Relaxed structures from a DFT study of the Σ17 (410)[001] symmetric tilt grain boundary in rock-salt TaC

They can include metastable forms and reference structures, such as a clean host or a free molecule. Learned potentials proposed many of the starting structures, and made any amorphous part.

One form of the boundary (44 C and 44 Ta atoms), relaxed in r2SCAN:
88
Lattice="4.4619 0 0 -2.2309 9.1984 0 0 0 26.5763" pbc="T T T"
C 1.115 3.519 0.308
Ta 3.346 3.508 0.321
C 3.346 1.349 0.836
Ta 1.115 1.35 0.932
C -1.115 8.375 1.36
Ta 1.115 8.406 1.395
Ta -1.115 6.235 1.872
C 1.115 6.227 1.913
Ta 1.115 4.051 2.436
C 3.346 4.066 2.471
Ta 3.346 1.889 2.974
C 1.115 1.895 3.058
C 1.115 8.904 3.541
Ta -1.115 8.831 3.635
Ta 1.115 6.658 3.968
C -1.115 6.741 4.096
Ta 3.346 4.596 4.495
C 1.115 4.663 4.734
Ta 1.115 2.543 5.06
C 3.346 2.503 5.296
C 1.115 0.312 5.638
Ta 3.346 0.467 5.632
C 3.346 0.312 7.705
Ta 1.115 0.467 7.711
C 1.115 2.503 8.047
Ta 3.346 2.543 8.283
C -1.115 4.663 8.61
Ta 1.115 4.596 8.848
C 1.115 6.741 9.247
Ta -1.115 6.658 9.376
Ta 1.115 8.831 9.708
C -1.115 8.904 9.802
C 3.346 1.895 10.286
Ta 1.115 1.889 10.369
C 1.115 4.066 10.873
Ta 3.346 4.051 10.908
C -1.115 6.227 11.43
Ta 1.115 6.235 11.471
Ta -1.115 8.406 11.948
C 1.115 8.375 11.983
Ta 3.346 1.35 12.411
C 1.115 1.349 12.507
Ta 1.115 3.508 13.022
C 3.346 3.519 13.036
Ta -1.115 5.69 13.609
C 1.115 5.679 13.596
C -1.115 7.849 14.125
Ta 1.115 7.848 14.22
C 3.346 0.824 14.648
Ta 1.115 0.792 14.683
C 1.115 2.972 15.202
Ta 3.346 2.964 15.16
Ta 1.115 5.148 15.724
C -1.115 5.132 15.759
Ta -1.115 7.31 16.262
C 1.115 7.303 16.346
C 1.115 0.294 16.83
Ta 3.346 0.368 16.924
Ta 1.115 2.54 17.256
C 3.346 2.457 17.384
Ta -1.115 4.603 17.783
C 1.115 4.536 18.022
Ta 1.115 6.655 18.348
C -1.115 6.695 18.585
Ta -1.115 8.731 18.92
C 1.115 8.886 18.926
Ta 1.115 8.731 20.999
C -1.115 8.886 20.993
C 1.115 6.695 21.335
Ta -1.115 6.655 21.571
C 3.346 4.536 21.898
Ta 1.115 4.603 22.136
C 1.115 2.457 22.535
Ta 3.346 2.54 22.664
Ta 1.115 0.368 22.996
C 3.346 0.294 23.09
C -1.115 7.303 23.574
Ta 1.115 7.31 23.657
Ta -1.115 5.148 24.196
C 1.115 5.132 24.161
C 3.346 2.972 24.718
Ta 1.115 2.964 24.76
Ta 3.346 0.792 25.236
C 1.115 0.824 25.271
Ta -1.115 7.848 25.699
C 1.115 7.849 25.795
C -1.115 5.679 26.324
Ta 1.115 5.69 26.311

One form of the boundary (42 C and 42 Ta atoms), relaxed in r2SCAN:
84
Lattice="4.4619 0 0 -2.2309 9.1984 0 0 0 24.2837" pbc="T T T"
C 1.115 4.084 0.354
Ta 3.346 4.091 0.374
C 3.346 1.878 0.81
Ta 1.115 1.917 0.864
Ta 1.115 8.857 1.345
C -1.115 8.93 1.368
Ta -1.115 6.773 1.956
C 1.115 6.777 1.963
C -1.115 4.619 2.542
Ta 1.115 4.677 2.476
C 1.115 2.427 2.975
Ta 3.346 2.365 3.022
Ta 1.115 0.218 3.426
C 3.346 0.255 3.47
C -1.115 7.423 4.341
Ta -1.115 5.217 4.571
Ta 1.115 7.623 4.573
C 1.115 5.13 4.817
Ta 1.115 2.955 5.028
C 3.346 2.946 5.056
C 1.115 8.798 6.36
Ta -1.115 8.989 6.462
C 1.115 1.891 6.986
Ta 3.346 2.063 7.016
C 3.346 4.109 7.643
Ta 1.115 4.116 7.775
C 1.115 6.195 8.158
Ta -1.115 6.142 8.265
Ta 1.115 8.317 8.536
C -1.115 8.377 8.537
Ta 1.115 1.308 9.157
C 3.346 1.332 9.17
C 1.115 3.505 9.765
Ta 3.346 3.483 9.813
C -1.115 5.67 10.321
Ta 1.115 5.723 10.371
Ta -1.115 7.861 10.773
C 1.115 7.852 10.804
C 1.115 0.819 11.321
Ta 3.346 0.777 11.342
Ta 1.115 2.983 11.871
C 3.346 2.948 11.956
Ta -1.115 5.107 12.516
C 1.115 5.114 12.496
C -1.115 7.32 12.952
Ta 1.115 7.282 13.006
Ta 1.115 0.341 13.487
C 3.346 0.268 13.51
C 1.115 2.421 14.104
Ta 3.346 2.425 14.098
Ta 1.115 4.521 14.618
C 3.346 4.58 14.684
C 1.115 6.771 15.117
Ta -1.115 6.833 15.164
C -1.115 8.943 15.612
Ta 1.115 8.98 15.568
C 3.346 1.776 16.483
Ta 1.115 1.575 16.715
Ta 3.346 3.982 16.713
C 1.115 4.068 16.959
Ta 1.115 6.243 17.17
C -1.115 6.252 17.198
C 1.115 0.4 18.501
Ta 3.346 0.209 18.604
C 1.115 7.308 19.128
Ta -1.115 7.136 19.158
C -1.115 5.089 19.785
Ta 1.115 5.083 19.917
C 1.115 3.003 20.3
Ta 3.346 3.056 20.406
C 3.346 0.821 20.679
Ta 1.115 0.881 20.678
C -1.115 7.867 21.312
Ta 1.115 7.89 21.299
C 1.115 5.693 21.907
Ta -1.115 5.715 21.955
Ta 1.115 3.476 22.513
C 3.346 3.528 22.463
C 1.115 1.346 22.946
Ta 3.346 1.338 22.915
Ta -1.115 8.421 23.484
C 1.115 8.379 23.463
Ta 1.115 6.215 24.013
C -1.115 6.25 24.098

One form of the boundary (44 C and 44 Ta atoms), relaxed in r2SCAN:
88
Lattice="4.4619 0 0 -2.2309 9.1984 0 0 0 25.3812" pbc="T T T"
Ta -1.115 6.5 0.281
C 1.115 6.512 0.273
C 3.346 4.359 0.833
Ta 1.115 4.318 0.852
C 1.115 2.187 1.341
Ta 3.346 2.226 1.39
Ta 1.115 0.078 1.796
C 3.346 0.028 1.886
C -1.115 7.049 2.422
Ta 1.115 7 2.383
Ta -1.115 4.868 3.035
C 1.115 4.868 3.023
Ta 1.115 2.678 3.631
C 3.346 2.72 3.617
Ta 3.346 0.485 3.905
C 1.115 0.544 4.008
Ta -1.115 7.666 4.425
C 1.115 7.669 4.577
Ta 1.115 5.61 5.15
C -1.115 5.42 5.193
Ta 3.346 3.317 5.705
C 1.115 3.108 5.809
C 1.115 6.439 7.138
Ta -1.115 6.434 7.156
C -1.115 8.619 7.374
Ta 1.115 1.935 7.581
Ta 1.115 8.694 7.616
C 3.346 1.715 7.822
C 1.115 3.742 8.704
Ta 3.346 3.711 8.747
Ta 1.115 5.842 9.173
C -1.115 5.918 9.216
C 1.115 8.112 9.634
Ta -1.115 8.168 9.704
C 1.115 1.06 10.226
Ta 3.346 1.061 10.248
Ta 1.115 3.133 10.833
C 3.346 3.226 10.809
Ta -1.115 5.414 11.331
C 1.115 5.376 11.367
Ta 1.115 7.598 11.77
C -1.115 7.552 11.873
C 3.346 0.539 12.372
Ta 1.115 0.48 12.457
C 1.115 2.687 12.963
Ta 3.346 2.698 12.971
C -1.115 4.839 13.524
Ta 1.115 4.88 13.543
C 1.115 7.012 14.032
Ta -1.115 6.972 14.08
Ta 1.115 9.12 14.486
C -1.115 9.171 14.577
C 3.346 2.149 15.112
Ta 1.115 2.198 15.073
C 1.115 4.33 15.714
Ta 3.346 4.331 15.725
C -1.115 6.478 16.307
Ta 1.115 6.52 16.322
Ta -1.115 8.713 16.596
C 1.115 8.655 16.699
Ta 3.346 1.533 17.116
C 1.115 1.529 17.267
Ta 1.115 3.589 17.841
C 3.346 3.778 17.884
Ta -1.115 5.881 18.396
C 1.115 6.09 18.499
C 1.115 2.759 19.829
Ta 3.346 2.765 19.847
C 3.346 0.58 20.065
Ta 1.115 0.504 20.306
Ta 1.115 7.264 20.272
C -1.115 7.483 20.513
Ta -1.115 5.487 21.438
C 1.115 5.456 21.395
C 3.346 3.28 21.906
Ta 1.115 3.357 21.864
C 1.115 1.086 22.325
Ta 3.346 1.031 22.394
Ta -1.115 8.138 22.939
C 1.115 8.138 22.917
C -1.115 5.972 23.499
Ta 1.115 6.065 23.523
Ta 3.346 3.784 24.022
C 1.115 3.822 24.058
Ta 1.115 1.601 24.461
C 3.346 1.647 24.564
C -1.115 8.66 25.062
Ta 1.115 8.718 25.148

One form of the boundary (88 C and 88 Ta atoms), relaxed in r2SCAN:
176
Lattice="8.9237 0 0 2.2309 9.1984 0 0 0 26.0047" pbc="T T T"
Ta 2.233 8.226 0.326
C 4.461 8.227 0.305
Ta 6.685 8.207 0.302
C 8.919 8.219 0.318
C 2.228 6.05 0.82
C 6.692 6.051 0.836
Ta 4.465 6.065 0.886
Ta 8.917 6.053 0.908
C 4.459 3.867 1.301
Ta 2.227 3.887 1.378
Ta 6.692 3.898 1.378
C 8.922 3.885 1.375
C 2.232 1.732 1.899
Ta 4.458 1.704 1.857
C 6.686 1.717 1.908
Ta 8.92 1.732 1.889
Ta 4.412 8.776 2.44
Ta 8.965 8.732 2.462
C 2.228 8.77 2.477
C 6.688 8.757 2.475
Ta 2.198 6.608 2.954
C 4.461 6.623 3.019
Ta 6.722 6.59 2.968
C 8.92 6.595 3.094
Ta 4.464 4.308 3.473
C 2.213 4.393 3.472
C 6.71 4.368 3.49
Ta 8.919 4.421 3.536
Ta 6.629 2.144 3.965
Ta 2.291 2.165 3.966
C 4.463 2.229 4.078
Ta 4.449 0.078 4.505
Ta 8.935 0.088 4.54
C 2.24 0.165 4.739
C 8.922 2.353 4.739
C 6.679 0.127 4.762
Ta 4.466 7.254 5.068
Ta 8.917 7.256 5.191
C 2.245 7.2 5.312
C 6.679 7.176 5.319
C 4.459 5.007 5.468
Ta 2.373 5.103 5.467
Ta 6.544 5.097 5.475
C 8.963 3.373 5.655
Ta 8.93 4.776 7.327
C 2.247 4.776 7.468
C 6.685 4.765 7.466
Ta 4.461 4.976 7.541
C 8.926 6.973 7.691
C 4.464 7.009 7.807
Ta 2.176 7.043 7.938
Ta 6.753 7.057 7.918
C 2.236 9.156 8.324
C 6.695 9.159 8.322
Ta 4.464 9.097 8.545
Ta 8.927 9.108 8.535
C 2.239 2.041 8.967
C 6.691 2.028 8.952
Ta 4.462 1.951 9.098
Ta 8.931 1.963 9.077
Ta 2.24 4.137 9.446
Ta 6.689 4.127 9.449
C 8.927 4.203 9.447
C 4.464 4.202 9.561
C 2.225 6.392 10
C 6.703 6.396 9.98
Ta 8.928 6.366 10.001
Ta 4.46 6.422 10.088
Ta 2.248 8.541 10.604
Ta 6.68 8.541 10.594
C 4.464 8.571 10.584
C 8.926 8.556 10.561
C 4.468 1.518 11.145
C 8.924 1.516 11.143
Ta 2.223 1.51 11.173
Ta 6.707 1.537 11.174
Ta 8.93 3.699 11.639
C 2.232 3.669 11.708
Ta 4.46 3.702 11.668
C 6.698 3.671 11.692
Ta 6.709 5.835 12.122
Ta 2.218 5.85 12.129
C 4.465 5.848 12.211
C 8.926 5.85 12.175
Ta 4.474 8.005 12.745
C 6.697 8.019 12.729
Ta 8.918 8.011 12.738
C 2.232 8.001 12.781
C 2.235 0.979 13.32
Ta 4.47 0.992 13.304
C 6.694 0.972 13.307
Ta 8.922 0.973 13.329
C 4.462 3.147 13.838
C 8.926 3.148 13.822
Ta 2.238 3.145 13.911
Ta 6.69 3.134 13.889
C 6.695 5.332 14.304
C 2.233 5.314 14.377
Ta 4.463 5.301 14.381
Ta 8.928 5.311 14.381
Ta 2.235 7.467 14.892
C 4.468 7.481 14.91
Ta 6.696 7.494 14.859
C 8.923 7.467 14.901
Ta 6.743 0.422 15.442
C 4.466 0.441 15.477
C 8.926 0.428 15.479
Ta 2.189 0.466 15.464
Ta 4.433 2.608 15.97
C 6.693 2.575 16.021
Ta 8.957 2.59 15.957
C 2.235 2.604 16.097
Ta 2.236 4.777 16.539
C 4.444 4.831 16.492
C 8.942 4.805 16.474
Ta 6.691 4.89 16.475
Ta 8.864 7.033 16.969
Ta 4.526 7.055 16.968
C 6.692 6.97 17.08
Ta 2.22 9.11 17.543
Ta 6.706 9.12 17.508
C 2.233 6.845 17.741
C 8.914 9.034 17.741
C 4.476 9.071 17.765
Ta 6.689 1.944 18.071
Ta 2.238 1.943 18.193
C 4.475 2.023 18.321
C 8.91 1.998 18.314
Ta 4.61 4.101 18.477
Ta 8.782 4.095 18.469
C 6.695 4.191 18.47
C 2.192 5.826 18.657
Ta 2.225 4.423 20.329
Ta 6.694 4.223 20.543
C 4.47 4.433 20.468
C 8.908 4.423 20.471
C 2.228 2.225 20.693
C 6.691 2.189 20.81
Ta 4.402 2.141 20.921
Ta 8.979 2.155 20.94
C 4.46 0.039 21.324
C 8.919 0.043 21.327
Ta 2.227 0.09 21.537
Ta 6.69 0.101 21.547
C 4.463 7.17 21.955
C 8.916 7.158 21.969
Ta 2.224 7.235 22.08
Ta 6.693 7.248 22.1
C 2.228 4.996 22.45
Ta 8.915 5.061 22.448
Ta 4.465 5.071 22.451
C 6.691 4.996 22.563
Ta 2.227 2.832 23.004
C 4.452 2.803 22.982
C 8.929 2.807 23.002
Ta 6.694 2.776 23.091
C 2.229 0.643 23.564
C 6.691 0.627 23.586
Ta 4.475 0.657 23.597
Ta 8.907 0.658 23.607
C 2.231 7.683 24.145
C 6.687 7.68 24.148
Ta 4.448 7.662 24.177
Ta 8.932 7.689 24.175
Ta 2.225 5.499 24.641
C 4.456 5.527 24.694
Ta 6.694 5.497 24.67
C 8.923 5.53 24.71
Ta 8.936 3.348 25.131
Ta 4.446 3.363 25.124
C 2.228 3.348 25.178
C 6.69 3.351 25.213
Ta 2.237 1.187 25.74
C 4.458 1.179 25.731
Ta 6.681 1.193 25.748
C 8.923 1.197 25.783

One form of the boundary (90 C and 90 Ta atoms), relaxed in r2SCAN:
180
Lattice="8.9237 0 0 2.2309 9.1984 0 0 0 25.499" pbc="T T T"
Ta 2.232 4.724 0.121
C 4.469 4.723 0.133
Ta 6.708 4.714 0.068
C 8.93 4.71 0.087
C 2.233 2.545 0.613
C 6.701 2.549 0.631
Ta 8.927 2.527 0.583
Ta 4.47 2.567 0.714
C 4.47 0.381 1.133
Ta 2.216 0.383 1.179
Ta 6.724 0.38 1.221
C 8.925 0.369 1.16
C 4.467 7.414 1.686
Ta 6.721 7.416 1.702
C 8.94 7.401 1.727
Ta 2.216 7.421 1.804
Ta 8.936 5.189 2.245
C 2.24 5.262 2.285
Ta 4.472 5.26 2.256
C 6.702 5.255 2.271
Ta 2.21 3.077 2.75
C 4.47 3.118 2.843
Ta 6.729 3.079 2.763
C 8.926 3.082 2.759
C 2.235 0.925 3.299
Ta 4.477 0.939 3.292
C 6.705 0.899 3.33
Ta 8.929 0.993 3.297
C 6.738 7.94 3.71
Ta 4.445 7.967 3.767
Ta 8.969 7.912 3.97
C 2.28 7.987 4.133
Ta 2.15 5.682 4.382
Ta 6.765 5.732 4.389
C 8.909 5.692 4.415
C 4.442 5.864 4.8
Ta 4.442 3.594 4.896
C 2.214 3.68 5.171
C 6.685 3.731 5.247
C 4.449 1.41 5.387
Ta 2.158 1.589 5.362
Ta 6.73 1.618 5.359
C 8.909 1.67 5.365
C 10.717 7.659 5.513
Ta 8.893 3.817 5.609
C 5.101 6.783 5.689
Ta 6.644 8.427 5.691
C 2.244 8.219 6.81
Ta 9.073 8.332 7.005
Ta 4.308 8.274 7.076
C 2.207 1.247 7.501
C 6.703 1.23 7.492
Ta 8.928 1.315 7.488
Ta 4.44 1.373 7.56
C 4.451 3.497 7.831
C 8.913 3.5 7.78
Ta 2.244 3.47 8.03
Ta 6.662 3.458 7.997
C 2.223 5.553 8.5
C 6.673 5.558 8.523
Ta 4.475 5.521 8.623
Ta 8.885 5.543 8.584
Ta 6.698 7.671 9.032
C 8.912 7.721 9.044
Ta 2.213 7.631 9.064
C 4.456 7.716 9.083
Ta 2.233 0.678 9.594
C 4.455 0.691 9.605
Ta 6.683 0.674 9.588
C 8.914 0.692 9.621
C 2.22 2.88 10.099
C 6.69 2.872 10.105
Ta 8.902 2.893 10.054
Ta 4.471 2.86 10.157
Ta 2.217 5.043 10.71
C 4.454 5.042 10.668
Ta 6.688 5.027 10.725
C 8.912 5.03 10.658
C 2.223 7.197 11.212
Ta 4.473 7.217 11.202
C 6.69 7.196 11.208
Ta 8.901 7.191 11.181
Ta 4.452 0.174 11.713
Ta 8.924 0.163 11.75
C 2.224 0.164 11.778
C 6.689 0.161 11.765
Ta 2.208 2.332 12.25
C 4.451 2.326 12.284
Ta 6.703 2.324 12.312
C 8.921 2.322 12.311
C 2.225 4.489 12.837
Ta 4.447 4.484 12.817
C 6.685 4.475 12.883
Ta 8.923 4.474 12.871
Ta 2.228 6.671 13.333
C 4.454 6.649 13.38
C 8.922 6.653 13.363
Ta 6.684 6.632 13.463
C 2.23 8.83 13.909
C 6.685 8.818 13.882
Ta 8.938 8.816 13.929
Ta 4.431 8.819 13.97
C 6.687 1.785 14.435
C 2.215 1.798 14.477
Ta 4.434 1.782 14.452
Ta 8.939 1.777 14.553
C 4.453 3.943 15.02
Ta 6.683 3.939 15.005
C 8.915 3.936 15.035
Ta 2.219 4.009 14.995
C 2.228 6.116 15.508
Ta 4.425 6.119 15.513
Ta 8.945 6.121 15.499
C 6.685 6.081 15.592
Ta 2.226 8.205 16.047
Ta 6.677 8.26 16.041
C 8.92 8.273 16.049
C 4.45 8.3 16.079
Ta 6.709 1.232 16.516
C 4.417 1.258 16.459
Ta 2.186 1.286 16.719
C 8.875 1.211 16.882
Ta 4.39 3.467 17.139
Ta 9.005 3.516 17.131
C 2.246 3.507 17.164
C 6.713 3.335 17.549
Ta 6.713 5.604 17.645
C 8.941 5.518 17.921
C 4.47 5.467 17.996
C 2.245 7.529 18.115
Ta 4.425 7.581 18.108
Ta 8.997 7.609 18.111
C 6.706 7.788 18.137
C 0.438 1.539 18.263
Ta 4.51 0.772 18.441
C 6.054 2.416 18.438
Ta 2.261 5.382 18.359
C 8.91 0.98 19.559
Ta 2.082 0.867 19.754
Ta 6.846 0.924 19.825
Ta 2.227 7.884 20.237
C 4.452 7.969 20.241
Ta 6.715 7.825 20.31
C 8.947 7.951 20.251
C 2.241 5.698 20.529
C 6.704 5.701 20.581
Ta 4.493 5.741 20.747
Ta 8.91 5.729 20.779
C 8.932 3.645 21.25
C 4.481 3.641 21.272
Ta 2.27 3.656 21.334
Ta 6.68 3.678 21.372
C 2.243 1.477 21.794
Ta 4.457 1.527 21.781
C 6.699 1.482 21.833
Ta 8.941 1.568 21.814
Ta 4.471 8.525 22.337
Ta 8.922 8.521 22.344
C 2.24 8.506 22.371
C 6.7 8.507 22.355
Ta 2.253 6.305 22.803
C 8.934 6.318 22.848
C 4.464 6.327 22.854
Ta 6.684 6.338 22.907
C 2.243 4.168 23.407
C 6.701 4.157 23.417
Ta 4.466 4.171 23.475
Ta 8.938 4.155 23.459
Ta 2.254 2.007 23.93
C 4.465 2.003 23.958
Ta 6.682 1.981 23.951
C 8.931 2.002 23.962
Ta 2.231 9.035 24.499
C 4.466 9.037 24.514
Ta 6.703 9.024 24.462
C 8.931 9.034 24.527
C 6.704 6.873 25.034
Ta 8.947 6.866 24.999
C 2.234 6.876 25.061
Ta 4.452 6.874 25.061

One form of the boundary (46 C and 46 Ta atoms), relaxed in r2SCAN:
92
Lattice="4.4619 0 0 -2.2309 9.1984 0 0 0 26.4484" pbc="T T T"
Ta 1.115 3.007 0.289
C 3.346 3 0.279
C 1.115 0.828 0.807
Ta 3.346 0.816 0.849
Ta -1.115 7.864 1.405
C 1.115 7.863 1.357
C -1.115 5.717 1.928
Ta 1.115 5.739 1.936
C 1.115 3.547 2.445
Ta 3.346 3.56 2.373
Ta 1.115 1.342 2.943
C 3.346 1.367 2.983
C -1.115 8.385 3.557
Ta 1.115 8.383 3.589
Ta -1.115 6.168 4.155
C 1.115 6.241 4.168
Ta 1.115 4.004 4.482
C 3.346 4.06 4.598
Ta 3.346 1.983 4.976
C 1.115 1.975 5.125
C 1.115 8.937 5.738
Ta -1.115 9.091 5.694
Ta 1.115 6.828 6.259
C -1.115 6.665 6.355
Ta 3.346 0.748 7.704
C 1.115 0.763 7.675
C 3.346 2.933 7.931
Ta -1.115 5.452 8.119
Ta 1.115 3.003 8.164
C 1.115 5.235 8.348
C -1.115 7.252 9.246
Ta 1.115 7.225 9.291
Ta 1.115 0.165 9.716
C 3.346 0.232 9.758
C 1.115 2.428 10.184
Ta 3.346 2.478 10.262
Ta 1.115 4.569 10.795
C 3.346 4.575 10.76
Ta -1.115 6.649 11.371
C 1.115 6.731 11.354
C -1.115 8.894 11.91
Ta 1.115 8.919 11.877
Ta 1.115 1.91 12.328
C 3.346 1.875 12.414
C 1.115 4.035 12.96
Ta 3.346 4.016 12.99
C -1.115 6.198 13.503
Ta 1.115 6.191 13.513
C 1.115 8.371 14.031
Ta -1.115 8.382 14.073
C 1.115 1.336 14.581
Ta 3.346 1.334 14.63
Ta 1.115 3.459 15.16
C 3.346 3.482 15.153
Ta -1.115 5.639 15.597
C 1.115 5.651 15.669
C -1.115 7.832 16.207
Ta 1.115 7.856 16.167
Ta 1.115 0.815 16.813
C 3.346 0.814 16.782
C 1.115 2.957 17.392
Ta 3.346 3.031 17.379
Ta 1.115 5.194 17.706
C -1.115 5.139 17.822
Ta -1.115 7.216 18.2
C 1.115 7.223 18.35
Ta 3.346 0.107 18.918
C 1.115 0.261 18.962
Ta 1.115 2.37 19.483
C 3.346 2.533 19.579
C 1.115 8.436 20.899
Ta -1.115 8.451 20.928
C -1.115 6.265 21.155
Ta 3.346 3.746 21.343
Ta 1.115 6.196 21.388
C 1.115 3.963 21.572
C 3.346 1.946 22.47
Ta 1.115 1.974 22.515
Ta 1.115 9.033 22.94
C -1.115 8.966 22.982
C 1.115 6.77 23.408
Ta -1.115 6.72 23.486
C -1.115 4.624 23.984
Ta 1.115 4.63 24.019
C 1.115 2.467 24.578
Ta 3.346 2.549 24.595
Ta 1.115 0.28 25.101
C 3.346 0.304 25.134
C -1.115 7.324 25.638
Ta 1.115 7.288 25.552
Ta -1.115 5.182 26.215
C 1.115 5.164 26.185

The cleaved cell (44 C and 44 Ta atoms), relaxed in r2SCAN with forces of up to 0.12 eV/Å left:
88
Lattice="4.4619 0 0 -2.2309 9.1984 0 0 0 39.5763" pbc="T T F"
C 3.346 0.423 7.399
Ta 1.115 0.505 7.611
C 1.115 2.489 7.959
Ta 3.346 2.488 8.182
C -1.116 4.639 8.46
Ta 1.115 4.573 8.712
C 1.115 6.719 9.06
Ta -1.116 6.641 9.192
Ta 1.115 8.786 9.467
C -1.116 8.936 9.55
C 3.346 1.885 10.147
Ta 1.115 1.909 10.219
C 1.115 4.065 10.736
Ta 3.346 4.057 10.769
C -1.116 6.232 11.253
Ta 1.115 6.229 11.295
Ta -1.116 8.422 11.705
C 1.115 8.381 11.769
C 1.115 1.344 12.346
Ta 3.346 1.341 12.25
Ta 1.115 3.502 12.866
C 3.346 3.524 12.881
Ta -1.116 5.709 13.443
C 1.115 5.686 13.422
C -1.116 7.857 13.933
Ta 1.115 7.854 14.048
Ta 1.115 0.783 14.515
C 3.346 0.826 14.483
C 1.115 2.971 15.038
Ta 3.346 2.97 14.996
C -1.116 5.131 15.586
Ta 1.115 5.158 15.558
Ta -1.116 7.31 16.1
C 1.115 7.314 16.163
C 1.115 0.295 16.659
Ta 3.346 0.368 16.748
Ta 1.115 2.542 17.09
C 3.346 2.458 17.219
Ta -1.116 4.607 17.612
C 1.115 4.538 17.856
Ta 1.115 6.66 18.17
C -1.116 6.701 18.411
Ta -1.116 8.736 18.747
C 1.115 8.886 18.754
Ta 1.115 8.736 20.829
C -1.116 8.886 20.822
C 1.115 6.701 21.165
Ta -1.116 6.66 21.406
C 3.346 4.538 21.72
Ta 1.115 4.607 21.964
C 1.115 2.458 22.357
Ta 3.346 2.542 22.486
Ta 1.115 0.368 22.828
C 3.346 0.295 22.918
C -1.116 7.314 23.414
Ta 1.115 7.31 23.476
C 1.115 5.131 23.99
Ta -1.116 5.158 24.018
C 3.346 2.971 24.539
Ta 1.115 2.97 24.581
C 1.115 0.826 25.093
Ta 3.346 0.783 25.061
Ta -1.116 7.854 25.528
C 1.115 7.857 25.644
Ta 1.115 5.709 26.134
C -1.116 5.686 26.154
C 1.115 3.524 26.696
Ta 3.346 3.502 26.71
C 3.346 1.344 27.23
Ta 1.115 1.341 27.326
C -1.116 8.381 27.807
Ta 1.115 8.422 27.871
Ta -1.116 6.229 28.281
C 1.115 6.232 28.324
Ta 1.115 4.057 28.807
C 3.346 4.065 28.841
C 1.115 1.885 29.429
Ta 3.346 1.909 29.357
C 1.115 8.936 30.027
Ta -1.116 8.786 30.11
Ta 1.115 6.641 30.384
C -1.116 6.719 30.516
Ta 3.346 4.573 30.864
C 1.115 4.639 31.117
Ta 1.115 2.488 31.394
C 3.346 2.489 31.618
Ta 3.346 0.505 31.965
C 1.115 0.423 32.177
